Relaxed point defects in CdZnGe2P4 (I-4)

Each is one defect in a periodic cell, named by the atoms that it adds and removes. Nearby atoms may have rearranged, and its site needn't be the most stable one. Unless it was free, the lattice is the bulk crystal's, which may come from another functional.

N in place of one P atom (Cd6Ge12NP23Zn6, charge +2), loosely relaxed in r2SCAN:
48
Lattice="2.7972 -8.3916 -5.4084 2.7972 8.3916 -5.4084 8.3916 -2.7972 5.4084" pbc="T T T"
Ge 8.375 0.012 -8.111
Zn 5.261 -2.427 -7.715
P 4.16 1.382 -6.936
P 4.328 -4.334 -6.799
P 6.889 -1.069 -6.661
Cd 8.361 -2.775 -5.497
Ge 5.659 -5.591 -5.367
Cd 2.909 -2.725 -5.371
Ge 5.493 0.371 -5.35
Cd 8.227 2.734 -5.328
P 4.885 3.447 -4.485
N 6.057 2.078 -4.41
P 9.913 -1.365 -4.077
P 4.318 -6.918 -4.01
P 6.987 -4.253 -4.012
P 12.455 -4.23 -4.012
P 4.406 -1.18 -3.964
Zn 2.814 -5.557 -2.77
Ge 5.714 -2.745 -2.777
Ge 11.141 -2.817 -2.737
Zn 8.367 -5.6 -2.618
Zn 2.778 -0.059 -2.644
Ge 5.644 2.69 -2.5
Zn 8.737 -0.254 -2.442
P 4.245 -4.066 -1.55
P 9.727 -9.678 -1.379
P 9.737 -4.104 -1.373
P 7.085 -1.483 -1.36
P 9.701 1.551 -1.396
P 7.106 4.072 -1.398
P 6.996 -7.092 -1.338
P 1.468 -1.58 -1.347
P 4.135 1.397 -1.322
Ge 2.918 -2.91 -0.088
Ge 8.416 -8.355 0
Ge 8.375 -2.846 0.035
Cd 11.015 -0.065 -0.003
Cd 0.031 0 0.005
Cd 5.578 -0.092 0.133
Ge 8.343 2.76 0.067
P 9.72 -7.006 1.384
P 7.048 -4.183 1.425
P 4.024 -1.57 1.489
P 9.657 -1.531 1.488
P 7.068 1.438 1.485
Ge 8.409 -5.601 2.703
Zn 5.643 -2.792 2.718
Ge 8.396 -0.009 2.743

N in place of one P atom (Cd6Ge12NP23Zn6, charge -2), loosely relaxed in r2SCAN:
48
Lattice="2.7972 -8.3916 -5.4084 2.7972 8.3916 -5.4084 8.3916 -2.7972 5.4084" pbc="T T T"
Zn 5.564 -2.724 -8.099
Ge 8.393 -0.009 -8.11
Zn 5.568 2.79 -8.052
P 4.268 -4.276 -6.799
P 6.965 -1.31 -6.8
P 4.342 1.268 -6.683
Cd 2.812 -8.372 -5.398
Ge 5.625 -5.614 -5.437
Cd 8.45 -2.813 -5.382
Cd 2.834 -2.737 -5.369
Ge 11.185 0.013 -5.396
Ge 5.5 5.615 -5.379
Ge 5.851 0.032 -5.245
Cd 8.226 2.573 -5.241
N 6.937 1.076 -4.094
P 4.297 -6.901 -3.97
P 6.865 -4.249 -3.982
P 12.49 -4.215 -3.957
P 4.372 -1.287 -3.955
P 4.214 4.36 -3.952
P 9.883 -1.266 -3.944
Ge 5.782 2.616 -3.073
Zn 8.222 0.096 -2.922
Zn 8.373 -5.577 -2.692
Ge 11.217 -2.744 -2.652
Zn 2.823 0.056 -2.69
Ge 11.15 2.802 -2.708
Zn 8.356 5.573 -2.675
Ge 5.556 -2.83 -2.637
P 1.455 -1.476 -1.453
P 9.634 1.496 -1.464
P 4.172 1.584 -1.495
P 9.712 -9.673 -1.414
P 7.042 -7.079 -1.386
P 9.713 -4.066 -1.387
P 7.046 -1.475 -1.444
P 7.033 4.06 -1.429
P 4.095 -4.13 -1.296
Ge 8.344 -2.778 -0.009
Cd 5.561 0.057 -0.042
Cd 11.183 0.068 -0.007
Ge 8.393 2.861 -0.007
P 9.7 -7.04 1.427
P 7.031 -4.16 1.378
P 4.089 -1.45 1.394
P 9.663 -1.448 1.407
P 7.097 1.497 1.409
Ge 8.389 0.03 2.708

N in place of one P atom (Cd6Ge12NP23Zn6, charge +1, atomic moments summing to 0.5 μB), loosely relaxed in r2SCAN:
48
Lattice="2.7972 -8.3916 -5.4084 2.7972 8.3916 -5.4084 8.3916 -2.7972 5.4084" pbc="T T T"
Ge 8.375 -0.02 -8.123
Zn 5.304 -2.53 -7.81
P 4.184 1.341 -6.922
P 4.29 -4.341 -6.794
P 6.896 -1.185 -6.76
Cd 8.347 -2.767 -5.454
Ge 5.634 -5.595 -5.371
Cd 2.892 -2.716 -5.372
Ge 5.604 0.339 -5.388
Cd 8.201 2.723 -5.338
N 6.081 2.093 -4.427
P 4.901 3.484 -4.422
P 9.884 -1.332 -4.052
P 4.308 -6.92 -3.994
P 6.949 -4.251 -4.003
P 12.449 -4.224 -3.999
P 4.409 -1.175 -4.015
Ge 5.674 -2.725 -2.781
Zn 2.8 -5.558 -2.744
Ge 11.125 -2.804 -2.722
Zn 2.821 -0.039 -2.662
Zn 8.425 5.588 -2.674
Zn 8.343 -5.605 -2.629
Ge 5.766 2.631 -2.486
Zn 8.718 -0.206 -2.419
P 4.223 -4.044 -1.534
P 9.711 -9.68 -1.375
P 9.707 -4.106 -1.377
P 1.481 -1.552 -1.367
P 7.074 -1.475 -1.368
P 9.739 1.555 -1.355
P 6.981 -7.102 -1.346
P 4.14 1.438 -1.328
P 7.111 4.115 -1.341
Ge 2.884 -2.897 -0.06
Ge 8.397 -8.352 0.007
Ge 8.356 -2.842 0.033
Cd 11.078 -0.076 0.021
Cd 0.027 -0.001 0.007
Cd 5.57 -0.065 0.11
Ge 8.358 2.784 0.074
P 9.711 -7.008 1.387
P 7.031 -4.19 1.424
P 4.053 -1.557 1.469
P 9.651 -1.529 1.481
P 7.067 1.45 1.475
Ge 8.409 -5.591 2.706
Ge 8.378 -0.015 2.736

N in place of one P atom (Cd16Ge32NP63Zn16), relaxed in r2SCAN:
128
Lattice="0 -11.1888 -10.8167 -11.1888 0 -10.8167 11.1888 0 -10.8167" pbc="T T T"
Ge -2.76 -11.187 -29.707
Ge 2.802 -11.179 -29.722
P -1.283 -9.866 -28.386
Ge -0.001 -5.612 -27.045
Ge 0.112 -11.021 -26.852
Cd 2.63 -8.556 -26.889
P -4.301 -9.866 -25.629
N 1.122 -9.862 -25.624
P -1.229 -7.005 -25.644
Zn 2.565 -10.999 -24.515
Ge 0.113 -8.597 -24.5
Zn -2.766 -5.63 -24.357
Zn 2.791 -5.616 -24.352
Ge -5.594 -8.4 -24.335
Ge 5.585 -8.399 -24.349
P -1.436 -9.733 -23.095
P 4.071 -9.705 -23.112
P 1.471 -7.207 -23.135
P -4.111 -7.112 -23.054
P -1.46 -4.095 -23.055
P -7.065 -9.69 -23.043
Cd 5.574 -11.176 -21.681
Ge -2.756 -8.398 -21.663
Ge 2.801 -8.409 -21.652
Cd 0.033 -5.637 -21.71
Ge -8.39 -8.396 -21.631
Ge 8.398 -8.397 -21.628
Ge -2.782 -2.798 -21.63
Ge 2.792 -2.797 -21.626
P -9.685 -9.724 -20.218
P -4.075 -9.725 -20.239
P 1.499 -9.732 -20.236
P 7.109 -9.739 -20.221
P -7.083 -7.062 -20.237
P -1.482 -7.054 -20.243
P 4.089 -7.07 -20.237
P -4.081 -4.128 -20.23
P 1.482 -4.131 -20.225
P -1.486 -1.461 -20.21
Zn -11.186 -8.385 -18.923
Zn -5.601 -8.397 -18.922
Zn 0.003 -8.393 -18.942
Zn 5.596 -8.4 -18.939
Ge -8.379 -5.618 -18.923
Ge -2.781 -5.587 -18.937
Ge 2.793 -5.602 -18.936
Ge 8.39 -5.6 -18.932
Zn 0.024 -2.753 -18.876
P -6.956 -9.872 -17.584
P -1.322 -9.899 -17.645
P 4.267 -9.904 -17.639
P -9.847 -6.919 -17.599
P -4.254 -6.886 -17.65
P 1.328 -6.892 -17.636
P 6.906 -6.879 -17.642
P -6.919 -4.307 -17.646
P -1.316 -4.298 -17.624
P 4.26 -4.305 -17.64
P -4.256 -1.294 -17.63
P 1.334 -1.198 -17.537
Cd -2.792 -8.393 -16.245
Cd 2.801 -8.397 -16.24
Cd 8.366 -8.378 -16.24
Ge -5.609 -5.619 -16.241
Ge 0.007 -5.599 -16.218
Ge 5.587 -5.593 -16.219
Cd -2.769 -2.771 -16.221
Cd 2.809 -2.793 -16.239
Ge -5.593 -0.006 -16.223
Ge 5.588 -0.004 -16.221
P -4.296 -9.857 -14.825
P 1.295 -9.858 -14.818
P -6.922 -6.969 -14.836
P -1.293 -6.933 -14.819
P 4.298 -6.933 -14.813
P -9.897 -4.27 -14.822
P -4.308 -4.274 -14.829
P 1.297 -4.259 -14.817
P 6.885 -4.256 -14.815
P -6.894 -1.339 -14.821
P -1.241 -1.284 -14.8
P 4.253 -1.282 -14.81
Ge 0.002 -8.394 -13.52
Zn -2.808 -5.607 -13.531
Zn 2.799 -5.591 -13.524
Ge -5.609 -2.816 -13.526
Ge -0.004 -2.8 -13.514
Ge 5.574 -2.77 -13.52
Zn -2.815 -0.03 -13.517
P 1.467 -1.48 -12.275
P -1.467 -9.687 -12.228
P -4.133 -7.116 -12.227
P 1.475 -7.102 -12.23
P -7.082 -4.102 -12.227
P -1.48 -4.099 -12.236
P 4.131 -4.087 -12.226
P -9.718 -1.506 -12.229
P -4.142 -1.53 -12.228
P 7.073 -1.503 -12.226
Cd 0.006 -11.186 -10.827
Cd -5.598 -5.601 -10.837
Cd 0.003 -5.595 -10.836
Cd 5.613 -5.596 -10.837
Ge -2.801 -2.81 -10.816
Ge 2.804 -2.777 -10.834
Cd -5.593 -0.005 -10.828
Cd -0.002 -0.028 -10.823
P -1.496 -7.056 -9.41
P -4.099 -4.141 -9.412
P 1.506 -4.132 -9.411
P -7.102 -1.461 -9.398
P -1.504 -1.481 -9.405
P 4.098 -1.458 -9.414
Zn -5.596 -2.801 -8.119
Zn 0.001 -2.807 -8.112
Zn 5.602 -2.796 -8.122
Ge -2.794 -0.005 -8.117
Ge 2.795 -0.002 -8.117
P -1.329 -4.314 -6.818
P -4.275 -1.286 -6.827
P 1.327 -1.295 -6.821
Cd -2.802 -2.797 -5.428
Cd 2.794 -2.808 -5.426
Ge 0.001 -0.001 -5.41
P -1.295 -1.336 -4.006
Ge 0.003 -2.798 -2.71
Zn -2.795 0.001 -2.712
Zn 2.797 -0.003 -2.71

N in place of one P atom (Cd16Ge32NP63Zn16, charge -1, atomic moments summing to 0.6 μB), relaxed in r2SCAN:
128
Lattice="0 -11.1888 -10.8167 -11.1888 0 -10.8167 11.1888 0 -10.8167" pbc="T T T"
Ge -2.776 -11.178 -29.714
Zn -0.007 -8.399 -29.727
P -1.264 -9.91 -28.394
Cd -2.766 -8.382 -27.058
Ge -0.008 -5.626 -27.033
Ge 0.177 -11.025 -26.879
Cd 2.627 -8.573 -26.887
P -4.29 -9.856 -25.645
N 1.168 -9.876 -25.624
P -1.229 -6.987 -25.605
Zn 2.575 -10.982 -24.53
Ge 0.172 -8.591 -24.487
Zn -2.773 -5.625 -24.358
Ge 5.576 -8.394 -24.349
Zn 2.796 -5.609 -24.336
P -1.441 -9.689 -23.093
P 4.066 -9.692 -23.105
P -4.12 -7.108 -23.053
P 1.475 -7.14 -23.084
P -1.472 -4.09 -23.057
P -7.063 -9.683 -23.048
Cd 5.559 -11.172 -21.688
Ge -2.779 -8.414 -21.656
Cd 0.008 -5.624 -21.69
Ge -8.393 -8.398 -21.628
Ge 2.805 -8.376 -21.644
Ge 8.379 -8.396 -21.63
Ge 2.791 -2.805 -21.629
P -9.687 -9.725 -20.217
P -4.104 -9.721 -20.219
P 1.501 -9.722 -20.243
P 7.088 -9.737 -20.235
P -7.097 -7.058 -20.229
P -1.501 -7.063 -20.241
P 4.099 -7.06 -20.219
P -4.095 -4.13 -20.23
P 1.482 -4.133 -20.229
P -1.503 -1.463 -20.215
Ge 2.792 -11.185 -18.94
Zn -5.622 -8.402 -18.912
Zn -0.001 -8.392 -18.944
Zn 5.6 -8.397 -18.936
Ge -8.405 -5.618 -18.915
Ge -2.794 -5.596 -18.937
Ge 2.793 -5.592 -18.937
Ge 8.393 -5.6 -18.93
Zn 0.008 -2.775 -18.909
Ge 2.796 -0.01 -18.918
P -6.97 -9.883 -17.591
P -1.329 -9.901 -17.644
P 4.268 -9.903 -17.639
P -9.849 -6.936 -17.589
P -4.272 -6.89 -17.644
P 1.325 -6.885 -17.64
P 6.924 -6.891 -17.635
P -6.925 -4.313 -17.646
P -1.327 -4.301 -17.633
P 4.267 -4.307 -17.638
P -4.266 -1.299 -17.633
P 1.323 -1.248 -17.599
Cd -2.801 -8.395 -16.242
Cd 2.8 -8.391 -16.243
Ge -5.614 -5.615 -16.228
Ge 0.002 -5.592 -16.22
Ge 5.599 -5.594 -16.225
Cd -2.758 -2.76 -16.219
Cd 2.809 -2.78 -16.249
Ge -5.593 -0.008 -16.221
Ge 5.574 -0.002 -16.221
P -4.306 -9.859 -14.823
P 1.296 -9.856 -14.819
P -6.934 -6.969 -14.84
P -1.299 -6.929 -14.818
P 4.298 -6.925 -14.819
P -9.896 -4.272 -14.822
P -4.299 -4.265 -14.833
P 6.878 -4.256 -14.813
P 1.298 -4.249 -14.822
P -6.894 -1.34 -14.817
P -1.23 -1.273 -14.822
P 4.246 -1.269 -14.799
Zn -2.801 -11.186 -13.528
Ge -0.001 -8.393 -13.523
Ge 5.599 -8.397 -13.532
Zn -2.806 -5.595 -13.529
Zn 2.792 -5.589 -13.529
Ge -5.593 -2.807 -13.524
Ge -0.009 -2.784 -13.522
Ge 5.565 -2.767 -13.535
Zn -2.784 -0.005 -13.524
P 1.469 -1.465 -12.286
P -1.472 -9.681 -12.228
P -4.136 -7.105 -12.235
P 1.469 -7.103 -12.228
P -7.07 -4.093 -12.231
P -1.476 -4.089 -12.233
P 4.116 -4.076 -12.235
P -9.723 -1.508 -12.227
P -4.123 -1.51 -12.236
P 7.058 -1.501 -12.233
Cd -0.003 -11.187 -10.821
Cd -5.598 -5.596 -10.829
Cd -0.005 -5.594 -10.83
Cd 5.593 -5.594 -10.844
Ge -2.801 -2.8 -10.815
Ge 2.784 -2.767 -10.842
Ge 8.393 -2.795 -10.817
Cd -5.59 -0.004 -10.832
Cd -0.015 -0.007 -10.842
P -1.503 -7.068 -9.409
P -4.095 -4.132 -9.406
P 1.502 -4.128 -9.416
P -7.098 -1.467 -9.412
P -1.506 -1.47 -9.404
P 4.09 -1.457 -9.42
Zn -5.599 -2.797 -8.117
Zn -0.001 -2.806 -8.118
Zn 5.59 -2.796 -8.12
Ge -2.808 -0.001 -8.118
P -1.323 -4.316 -6.817
P -4.277 -1.288 -6.818
P 1.324 -1.29 -6.824
Cd -2.804 -2.805 -5.428
Cd 2.793 -2.806 -5.426
Ge -0.003 0 -5.408
P -1.301 -1.335 -4.006
Ge 0.002 -2.801 -2.713
Zn 2.797 -0.003 -2.707
